Relaxed structures: Im-3m Nb(110) on Pm-3m ScPt(110)

2 cells of Nb(110) on 1 of ScPt(110), with [001] along [001]; the film is strained by −0.4% and −0.4% in the plane and +0.6% along its normal. The learned potential PET-MAD placed the film on the substrate, for up to three pairs of terminations. DFT then relaxed up to 6 Å on each side of the interface, with the rest of the substrate held and the rest of the film rigid, and the same atoms of each slab alone.

The interface (Nb10Pt5Sc5), relaxed in r2SCAN+rVV10:
20
Lattice="3.2821 0 0 0 4.6415 0 0 0 34.56" pbc="T T F"
Sc 0.003 4.632 6.857
Pt 1.641 2.309 7.114
Sc 3.282 2.311 9.203
Pt 1.637 4.631 9.158
Sc 0 0 11.492
Pt 1.641 2.321 11.492
Pt 1.643 0.029 13.76
Sc 0.002 2.351 13.794
Sc 0.005 0.055 16.026
Pt 1.647 2.383 16.176
Nb 1.649 0.061 18.533
Nb 0.008 2.382 18.451
Nb 0.011 0.059 20.785
Nb 1.653 2.38 20.78
Nb 1.655 0.059 23.076
Nb 0.014 2.38 23.076
Nb 0.011 0.061 25.432
Nb 1.652 2.382 25.432
Nb 1.646 0.061 27.667
Nb 0.005 2.382 27.667

The strained slab of Im-3m Nb(110) alone (Nb10), relaxed in r2SCAN+rVV10:
10
Lattice="3.2821 0 0 0 4.6415 0 0 0 22.4" pbc="T T F"
Nb 1.664 0.051 6.648
Nb 0.023 2.37 6.648
Nb 0.027 0.05 8.876
Nb 1.668 2.37 8.876
Nb 1.674 0.049 11.198
Nb 0.033 2.37 11.198
Nb 0.03 0.052 13.554
Nb 1.671 2.372 13.554
Nb 1.664 0.052 15.79
Nb 0.023 2.373 15.79
